Relaxed structures from a DFT study of these cases:
- B in place of one Mo atom 1.1 Å below the Si-terminated tetragonal MoSi2(112) surface
- B in place of one Mo atom 3.1 Å below the Si-terminated tetragonal MoSi2(112) surface
- B in place of one Mo atom 5.0 Å below the Si-terminated tetragonal MoSi2(112) surface

They can include metastable forms, forms that only their symmetry keeps from distorting, and reference structures, such as a clean host or a free molecule. Many lattices were held, and may come from another functional. Learned potentials proposed many of the starting structures, and made any amorphous part.

A slab (1 B, 19 Mo and 48 Si atoms), relaxed in rev-vdW-DF2 with the first 20 atoms held:
68
Lattice="9.0932 0 0 -4.5466 9.0856 0 0 0 24" pbc="T T F"
Si 2.273 3.452 5.5
Si 6.82 3.452 5.5
Si -2.273 7.995 5.5
Si 2.273 7.995 5.5
Si 0 2.289 6.172
Si 4.546 2.289 6.172
Si 0 6.832 6.172
Si 4.546 6.832 6.172
Mo 2.273 1.168 6.82
Mo 6.82 1.168 6.82
Mo -2.273 5.711 6.82
Mo 2.273 5.711 6.82
Si 0 0.047 7.468
Si 4.546 0.047 7.468
Si 0 4.59 7.468
Si 4.546 4.59 7.468
Si 2.273 3.426 8.141
Si 6.82 3.426 8.141
Si -2.273 7.969 8.141
Si 2.273 7.969 8.141
Mo 0.005 2.295 8.794
Mo 4.542 2.293 8.797
Mo -0.004 6.836 8.8
Mo 4.55 6.839 8.782
Si 2.271 1.158 9.407
Si 6.819 1.162 9.394
Si -2.27 5.705 9.409
Si 2.272 5.707 9.396
Si -0.002 0.007 10.086
Si 0.001 4.557 10.133
Si 4.555 4.556 10.081
Si -0.003 9.083 10.1
Mo 2.27 7.972 10.731
Mo 2.266 3.428 10.765
Mo 6.832 3.42 10.75
Mo -2.274 7.956 10.795
Si 0 2.322 11.418
Si 4.553 2.287 11.403
Si -0.012 6.829 11.447
Si 4.553 6.834 11.399
Si 6.803 1.135 12.066
Si 2.267 1.152 12.07
Si -2.271 5.658 12.054
Si 2.286 5.698 12.054
Mo 4.545 4.541 12.635
Mo -0.01 0.042 12.687
Mo -0.016 9.067 12.719
Mo -0.014 4.581 12.796
Si 2.422 3.427 13.342
Si 2.278 7.958 13.305
Si 6.746 3.399 13.357
Si -2.296 8.026 13.473
Si 4.543 6.914 14.006
Si -0.129 2.207 14.084
Si 4.518 2.231 14.098
Si 0.218 6.822 14.195
Mo 6.766 1.082 14.641
Mo 2.248 1.19 14.615
Mo 2.439 5.714 14.579
Si -1.442 5.063 14.92
B -2.751 6.607 15.018
Si 0.012 0.072 15.318
Si 4.855 4.93 15.268
Si -0.092 9.041 15.328
Si 1.231 3.66 15.405
Si 2.538 7.86 15.819
Si 6.561 3.204 15.928
Si -2.391 8.241 16.22

A slab (1 B, 19 Mo and 48 Si atoms), relaxed in rev-vdW-DF2 with the first 20 atoms held:
68
Lattice="9.0932 0 0 -4.5466 9.0856 0 0 0 24" pbc="T T F"
Si 2.273 3.452 5.5
Si 6.82 3.452 5.5
Si -2.273 7.995 5.5
Si 2.273 7.995 5.5
Si 0 2.289 6.172
Si 4.546 2.289 6.172
Si 0 6.832 6.172
Si 4.546 6.832 6.172
Mo 2.273 1.168 6.82
Mo 6.82 1.168 6.82
Mo -2.273 5.711 6.82
Mo 2.273 5.711 6.82
Si 0 0.047 7.468
Si 4.546 0.047 7.468
Si 0 4.59 7.468
Si 4.546 4.59 7.468
Si 2.273 3.426 8.141
Si 6.82 3.426 8.141
Si -2.273 7.969 8.141
Si 2.273 7.969 8.141
Mo -0.002 2.29 8.799
Mo 4.549 2.288 8.809
Mo -0.002 6.842 8.802
Mo 4.55 6.842 8.798
Si 2.274 1.16 9.406
Si 6.821 1.157 9.404
Si -2.275 5.703 9.39
Si 2.273 5.711 9.403
Si -0.002 0.007 10.096
Si 4.538 0.002 10.128
Si 0.01 4.549 10.09
Si 4.553 4.549 10.074
Mo 2.275 3.424 10.747
Mo 6.829 3.423 10.764
Mo -2.267 7.949 10.784
Mo 2.257 7.982 10.772
Si 0.008 2.288 11.417
Si 4.555 2.283 11.416
Si 0.01 6.832 11.424
Si 4.525 6.842 11.392
Si -2.228 5.661 12.05
Si 2.265 1.134 12.085
Si 6.815 1.163 12.105
Si 2.303 5.707 12.091
Mo 9.088 0.004 12.7
Mo 4.515 4.536 12.653
Mo 0.068 4.552 12.69
Mo -0.016 9.07 12.841
Si 2.317 3.395 13.326
Si -2.429 7.881 13.325
Si 6.885 3.476 13.353
Si 2.262 7.982 13.373
B 5.997 5.764 13.936
Si 4.545 2.361 14.063
Si 0.158 6.673 14.093
Si 0.071 2.317 14.153
Si 4.416 6.996 14.304
Mo 2.311 1.135 14.624
Mo 6.9 1.211 14.648
Mo 2.342 5.64 14.657
Si 4.699 4.676 15.248
Si -0.067 4.551 15.334
Si 0.065 0.112 15.4
Si -1.339 7.838 15.5
Si 4.719 0.494 15.564
Si 1.963 3.302 15.793
Si 6.856 3.477 15.864
Si 2.402 7.953 15.889

A slab (1 B, 19 Mo and 48 Si atoms), relaxed in rev-vdW-DF2 with the first 20 atoms held:
68
Lattice="9.0932 0 0 -4.5466 9.0856 0 0 0 24" pbc="T T F"
Si 2.273 3.452 5.5
Si 6.82 3.452 5.5
Si -2.273 7.995 5.5
Si 2.273 7.995 5.5
Si 0 2.289 6.172
Si 4.546 2.289 6.172
Si 0 6.832 6.172
Si 4.546 6.832 6.172
Mo 2.273 1.168 6.82
Mo 6.82 1.168 6.82
Mo -2.273 5.711 6.82
Mo 2.273 5.711 6.82
Si 0 0.047 7.468
Si 4.546 0.047 7.468
Si 0 4.59 7.468
Si 4.546 4.59 7.468
Si 2.273 3.426 8.141
Si 6.82 3.426 8.141
Si -2.273 7.969 8.141
Si 2.273 7.969 8.141
Mo 0 2.296 8.791
Mo 4.548 2.297 8.798
Mo 0.001 6.838 8.791
Mo 4.546 6.835 8.795
Si 2.275 1.163 9.41
Si 6.819 1.164 9.403
Si -2.275 5.706 9.406
Si 2.273 5.703 9.402
Si 0.002 0.007 10.086
Si 4.54 0.01 10.1
Si 0.004 4.548 10.093
Si 4.55 4.547 10.106
Mo -2.266 7.957 10.745
Mo 2.268 7.972 10.746
Mo 2.277 3.424 10.766
Mo 6.821 3.421 10.757
Si 0 2.29 11.427
Si 4.55 2.306 11.45
Si -0.002 6.836 11.421
Si 4.539 6.836 11.403
Si 2.265 1.134 12.101
Si 6.808 1.132 12.056
Si -2.223 5.652 12.119
Si 2.286 5.7 12.081
Mo 4.521 0.001 12.727
Mo 0.05 4.541 12.683
Mo 4.551 4.565 12.726
Mo 4.537 9.083 12.677
Si 2.313 3.376 13.341
Si 6.863 3.364 13.325
Si -2.361 7.924 13.278
Si 2.229 7.979 13.344
B -2.933 5.924 14.087
Si 0.079 6.776 14.09
Si 4.399 6.914 14.149
Si -0.014 2.29 14.192
Si 4.61 2.371 14.271
Mo 6.862 1.086 14.577
Mo 2.274 5.651 14.642
Mo 2.276 1.044 14.654
Si 0.035 0.036 15.329
Si 4.664 0.185 15.347
Si -0.117 4.526 15.283
Si 4.459 4.548 15.41
Si -1.658 7.657 15.615
Si 1.999 3.284 15.791
Si 2.472 7.91 15.862
Si -2.339 5.42 15.996

A slab (1 B, 19 Mo and 48 Si atoms), relaxed in rev-vdW-DF2 with the first 20 atoms held:
68
Lattice="9.0932 0 0 -4.5466 9.0856 0 0 0 24" pbc="T T F"
Si 2.273 3.452 5.5
Si 6.82 3.452 5.5
Si -2.273 7.995 5.5
Si 2.273 7.995 5.5
Si 0 2.289 6.172
Si 4.546 2.289 6.172
Si 0 6.832 6.172
Si 4.546 6.832 6.172
Mo 2.273 1.168 6.82
Mo 6.82 1.168 6.82
Mo -2.273 5.711 6.82
Mo 2.273 5.711 6.82
Si 0 0.047 7.468
Si 4.546 0.047 7.468
Si 0 4.59 7.468
Si 4.546 4.59 7.468
Si 2.273 3.426 8.141
Si 6.82 3.426 8.141
Si -2.273 7.969 8.141
Si 2.273 7.969 8.141
Mo 0.003 2.287 8.809
Mo 4.546 2.292 8.809
Mo 0.008 6.843 8.85
Mo 4.54 6.834 8.813
Si 2.287 1.158 9.402
Si 6.807 1.166 9.395
Si -2.277 5.693 9.41
Si 2.27 5.699 9.418
Si -4.487 9.075 10.02
Si 4.548 0.017 10.112
Si -0.009 4.537 10.113
Si 4.535 4.545 10.108
Mo 2.261 3.395 10.773
Mo 6.795 3.415 10.762
Mo -2.261 7.95 10.768
Mo 2.327 7.992 10.815
Si -0.042 2.278 11.418
Si 4.519 2.311 11.429
Si 4.567 6.839 11.394
Si 0.001 6.816 11.468
B 8.587 0.134 12.033
Si 2.288 1.102 12.096
Si 6.737 1.181 12.11
Si -2.256 5.658 12.109
Si 2.259 5.661 12.112
Mo 4.552 0.036 12.698
Mo -0.005 4.461 12.716
Mo 4.545 4.603 12.726
Si -2.037 7.865 13.32
Si 2.241 3.384 13.358
Si 6.832 3.393 13.371
Si 1.978 7.843 13.368
Si 0.002 0.057 13.973
Si 4.531 2.281 14.147
Si 4.538 6.619 14.342
Si -0.014 2.431 14.476
Mo 2.287 1.105 14.601
Mo 6.766 1.132 14.645
Si -0.019 6.943 14.626
Mo -2.268 5.64 14.663
Mo 2.251 5.63 14.668
Si 4.532 0.1 15.407
Si 4.534 4.43 15.351
Si -0.008 4.618 15.355
Si -2.862 7.966 15.673
Si 2.909 7.99 15.671
Si 2.255 3.305 15.898
Si 6.792 3.317 15.917

A slab (1 B, 19 Mo and 48 Si atoms), relaxed in rev-vdW-DF2 with the first 20 atoms held:
68
Lattice="9.0932 0 0 -4.5466 9.0856 0 0 0 24" pbc="T T F"
Si 2.273 3.452 5.5
Si 6.82 3.452 5.5
Si -2.273 7.995 5.5
Si 2.273 7.995 5.5
Si 0 2.289 6.172
Si 4.546 2.289 6.172
Si 0 6.832 6.172
Si 4.546 6.832 6.172
Mo 2.273 1.168 6.82
Mo 6.82 1.168 6.82
Mo -2.273 5.711 6.82
Mo 2.273 5.711 6.82
Si 0 0.047 7.468
Si 4.546 0.047 7.468
Si 0 4.59 7.468
Si 4.546 4.59 7.468
Si 2.273 3.426 8.141
Si 6.82 3.426 8.141
Si -2.273 7.969 8.141
Si 2.273 7.969 8.141
Mo -0.002 2.286 8.809
Mo 4.548 2.291 8.809
Mo -0.008 6.843 8.848
Mo 4.554 6.834 8.813
Si 2.286 1.165 9.395
Si 6.806 1.158 9.402
Si -2.269 5.699 9.418
Si 2.278 5.694 9.409
Si 4.489 9.074 10.019
Si 4.546 0.017 10.113
Si 0.009 4.537 10.112
Si 4.559 4.544 10.107
Mo 2.299 3.415 10.761
Mo 6.833 3.393 10.772
Mo 2.263 7.95 10.769
Mo -2.328 7.991 10.815
Si 0.042 2.278 11.417
Si 4.575 2.311 11.429
Si 4.527 6.837 11.394
Si 0 6.816 11.468
B 0.504 0.137 12.032
Si 6.806 1.103 12.097
Si 2.358 1.181 12.108
Si -2.259 5.661 12.112
Si 2.255 5.658 12.108
Mo 4.543 0.035 12.698
Mo 0.004 4.461 12.716
Mo 4.551 4.601 12.726
Si 2.04 7.866 13.322
Si 2.261 3.391 13.364
Si 6.851 3.384 13.364
Si -1.978 7.845 13.367
Si -0.004 0.056 13.972
Si 4.565 2.279 14.148
Si 4.549 6.619 14.337
Si 0.009 2.432 14.477
Mo 2.328 1.128 14.644
Mo 6.806 1.107 14.603
Si 0.022 6.944 14.623
Mo -2.254 5.635 14.666
Mo 2.266 5.636 14.663
Si 4.565 4.429 15.349
Si 4.559 0.1 15.408
Si 0.004 4.62 15.354
Si -2.909 7.988 15.669
Si 2.866 7.967 15.678
Si 2.295 3.316 15.899
Si 6.838 3.306 15.915

A slab (1 B, 19 Mo and 48 Si atoms), relaxed in rev-vdW-DF2 with the first 20 atoms held:
68
Lattice="9.0932 0 0 -4.5466 9.0856 0 0 0 24" pbc="T T F"
Si 2.273 3.452 5.5
Si 6.82 3.452 5.5
Si -2.273 7.995 5.5
Si 2.273 7.995 5.5
Si 0 2.289 6.172
Si 4.546 2.289 6.172
Si 0 6.832 6.172
Si 4.546 6.832 6.172
Mo 2.273 1.168 6.82
Mo 6.82 1.168 6.82
Mo -2.273 5.711 6.82
Mo 2.273 5.711 6.82
Si 0 0.047 7.468
Si 4.546 0.047 7.468
Si 0 4.59 7.468
Si 4.546 4.59 7.468
Si 2.273 3.426 8.141
Si 6.82 3.426 8.141
Si -2.273 7.969 8.141
Si 2.273 7.969 8.141
Mo 0 2.296 8.799
Mo 4.547 2.297 8.796
Mo -0.001 6.837 8.824
Mo 4.549 6.833 8.793
Si 2.278 1.158 9.398
Si 6.815 1.158 9.396
Si -2.284 5.696 9.402
Si 2.284 5.698 9.402
Si 4.539 0.024 10.105
Si 0.002 4.53 10.101
Si 4.55 4.558 10.109
Si 0.002 0.016 10.168
Mo 2.278 7.96 10.735
Mo 2.279 3.414 10.765
Mo 6.819 3.408 10.764
Mo -2.282 7.962 10.758
Si 0.007 2.301 11.418
Si 4.543 2.286 11.433
Si -0.012 6.832 11.422
Si 4.549 6.888 11.427
Si 2.169 1.107 12.092
Si 6.912 1.105 12.083
Si -2.261 5.673 12.077
Si 2.268 5.669 12.067
Mo 4.535 0.002 12.708
Mo 0.005 4.536 12.707
Mo 4.558 4.583 12.72
Si 2.143 7.95 13.194
Si 6.823 3.379 13.336
Si -2.282 7.972 13.295
Si 2.286 3.4 13.357
Si 4.577 2.28 14.133
Si 0.004 2.367 14.222
Si 4.623 6.657 14.25
Si 0.001 6.844 14.168
Mo 2.309 1.093 14.642
Mo 6.849 1.068 14.63
Mo -2.244 5.638 14.64
Mo 2.247 5.691 14.638
B 3.17 7.897 14.929
Si 0.087 0.147 15.189
Si 4.564 0.068 15.316
Si 0.005 4.546 15.319
Si 4.519 4.474 15.35
Si -2.191 7.878 15.803
Si 2.154 3.344 15.915
Si 6.774 3.318 15.88
Si 1.628 7.65 16.372

A slab (1 B, 19 Mo and 48 Si atoms), relaxed in rev-vdW-DF2 with the first 20 atoms held:
68
Lattice="9.0932 0 0 -4.5466 9.0856 0 0 0 24" pbc="T T F"
Si 2.273 3.452 5.5
Si 6.82 3.452 5.5
Si -2.273 7.995 5.5
Si 2.273 7.995 5.5
Si 0 2.289 6.172
Si 4.546 2.289 6.172
Si 0 6.832 6.172
Si 4.546 6.832 6.172
Mo 2.273 1.168 6.82
Mo 6.82 1.168 6.82
Mo -2.273 5.711 6.82
Mo 2.273 5.711 6.82
Si 0 0.047 7.468
Si 4.546 0.047 7.468
Si 0 4.59 7.468
Si 4.546 4.59 7.468
Si 2.273 3.426 8.141
Si 6.82 3.426 8.141
Si -2.273 7.969 8.141
Si 2.273 7.969 8.141
Mo -0.023 2.29 8.802
Mo 4.534 2.283 8.81
Mo 4.565 6.837 8.772
Mo 0.012 6.85 8.823
Si 2.365 5.635 9.319
Si 2.24 1.147 9.405
Si 6.801 1.173 9.401
Si -2.291 5.713 9.425
Si -0.05 4.523 10.105
Si 4.528 4.557 10.087
Si 4.4 9.053 10.109
Si 4.563 0.001 10.155
B 1.47 6.93 10.55
Mo 2.234 3.422 10.724
Mo 6.773 3.424 10.746
Mo -2.295 7.971 10.753
Si -0.043 2.295 11.442
Si 4.494 2.318 11.448
Si 4.533 6.898 11.414
Si -0.198 6.875 11.626
Si 2.206 1.145 12.057
Si 6.756 1.115 12.07
Si -2.37 5.672 12.091
Si 2.183 5.658 12.059
Mo 9.021 0.017 12.698
Mo 4.468 0.065 12.749
Mo -0.094 4.549 12.726
Mo 4.449 4.604 12.679
Si 2.184 3.4 13.313
Si 6.753 3.397 13.309
Si -2.356 7.953 13.339
Si 2.207 8.006 13.28
Si -0.089 2.309 14.216
Si 4.459 2.316 14.211
Si 4.472 6.857 14.237
Si -0.093 6.851 14.274
Mo 2.195 1.119 14.618
Mo 6.743 1.145 14.649
Mo 2.191 5.689 14.569
Mo -2.357 5.657 14.65
Si 4.446 0.021 15.347
Si 8.987 0.018 15.318
Si -0.094 4.557 15.332
Si 4.409 4.568 15.293
Si 6.567 3.347 15.802
Si 2.077 3.358 15.826
Si -2.466 7.892 15.849
Si 2.095 7.887 15.781

A slab (1 B, 19 Mo and 48 Si atoms), relaxed in rev-vdW-DF2 with the first 20 atoms held:
68
Lattice="9.0932 0 0 -4.5466 9.0856 0 0 0 24" pbc="T T F"
Si 2.273 3.452 5.5
Si 6.82 3.452 5.5
Si -2.273 7.995 5.5
Si 2.273 7.995 5.5
Si 0 2.289 6.172
Si 4.546 2.289 6.172
Si 0 6.832 6.172
Si 4.546 6.832 6.172
Mo 2.273 1.168 6.82
Mo 6.82 1.168 6.82
Mo -2.273 5.711 6.82
Mo 2.273 5.711 6.82
Si 0 0.047 7.468
Si 4.546 0.047 7.468
Si 0 4.59 7.468
Si 4.546 4.59 7.468
Si 2.273 3.426 8.141
Si 6.82 3.426 8.141
Si -2.273 7.969 8.141
Si 2.273 7.969 8.141
Mo 0.012 2.284 8.81
Mo 4.569 2.29 8.801
Mo -0.019 6.836 8.772
Mo 4.538 6.851 8.822
Si 2.183 5.637 9.32
Si 2.307 1.147 9.405
Si 6.839 1.174 9.4
Si -2.256 5.713 9.426
Si 4.595 4.522 10.103
Si 0.018 4.558 10.088
Si 0.146 9.054 10.109
Si 9.077 0 10.155
B 3.078 6.935 10.551
Mo 2.314 3.423 10.723
Mo 6.864 3.424 10.746
Mo -2.252 7.972 10.753
Si 0.054 2.319 11.448
Si 4.591 2.296 11.443
Si 0.015 6.898 11.413
Si 4.747 6.876 11.626
Si 2.34 1.147 12.057
Si 6.886 1.116 12.069
Si -2.176 5.673 12.093
Si 2.367 5.659 12.058
Mo 4.619 0.018 12.696
Mo 0.078 0.065 12.748
Mo 4.642 4.55 12.728
Mo 0.098 4.604 12.678
Si 2.361 3.402 13.312
Si 6.897 3.397 13.31
Si -2.185 7.954 13.337
Si 2.331 8.008 13.276
Si 0.075 2.319 14.217
Si 4.624 2.312 14.214
Si 0.069 6.858 14.251
Si 4.631 6.855 14.265
Mo 2.353 1.12 14.615
Mo 6.897 1.15 14.649
Mo 2.354 5.693 14.566
Mo -2.191 5.661 14.65
Si 0.073 0.025 15.345
Si 4.628 0.019 15.317
Si 0.087 4.564 15.295
Si 4.588 4.561 15.331
Si 2.28 3.36 15.825
Si 6.817 3.357 15.812
Si -2.22 7.899 15.846
Si 2.354 7.892 15.778

A slab (1 B, 19 Mo and 48 Si atoms), relaxed in rev-vdW-DF2 with the first 20 atoms held:
68
Lattice="9.0932 0 0 -4.5466 9.0856 0 0 0 24" pbc="T T F"
Si 2.273 3.452 5.5
Si 6.82 3.452 5.5
Si -2.273 7.995 5.5
Si 2.273 7.995 5.5
Si 0 2.289 6.172
Si 4.546 2.289 6.172
Si 0 6.832 6.172
Si 4.546 6.832 6.172
Mo 2.273 1.168 6.82
Mo 6.82 1.168 6.82
Mo -2.273 5.711 6.82
Mo 2.273 5.711 6.82
Si 0 0.047 7.468
Si 4.546 0.047 7.468
Si 0 4.59 7.468
Si 4.546 4.59 7.468
Si 2.273 3.426 8.141
Si 6.82 3.426 8.141
Si -2.273 7.969 8.141
Si 2.273 7.969 8.141
Mo -0.002 2.286 8.804
Mo 4.551 2.276 8.813
Mo 0 6.828 8.786
Mo 4.548 6.829 8.791
Si 2.267 1.135 9.4
Si 6.827 1.171 9.385
Si -2.29 5.698 9.408
Si 2.279 5.75 9.395
Si -0.002 4.533 10.079
Si 4.552 4.54 10.078
Si 0.099 9.059 10.113
Si 4.425 9.055 10.106
Mo 2.275 3.427 10.744
Mo 6.82 3.41 10.758
Mo -2.292 7.959 10.754
Si -0.143 6.836 11.26
Si 0.007 2.296 11.434
Si 4.547 2.278 11.442
Si 4.521 6.89 11.393
Si 2.292 1.121 12.05
Si 2.387 5.596 11.989
Si 6.817 1.094 12.05
Si -2.3 5.681 12.104
Mo 0.009 0.017 12.708
Mo -0.002 4.572 12.709
Mo 4.538 4.559 12.709
Mo 0.018 9.053 12.714
B 1.007 6.763 12.898
Si 2.262 3.389 13.327
Si 6.828 3.39 13.335
Si -2.261 7.924 13.344
Si 2.43 8.067 13.428
Si -0.007 2.288 14.177
Si 4.55 2.308 14.18
Si 4.552 6.828 14.249
Mo 2.268 1.103 14.608
Mo 2.227 5.657 14.617
Mo 6.809 1.135 14.658
Mo -2.296 5.641 14.667
Si -0.084 6.862 14.652
Si 9.058 0.035 15.327
Si 4.539 0.065 15.349
Si 0.012 4.49 15.333
Si 4.525 4.537 15.323
Si 2.362 3.332 15.87
Si 6.896 3.337 15.881
Si -2.487 7.88 15.893
Si 2.242 7.874 15.964
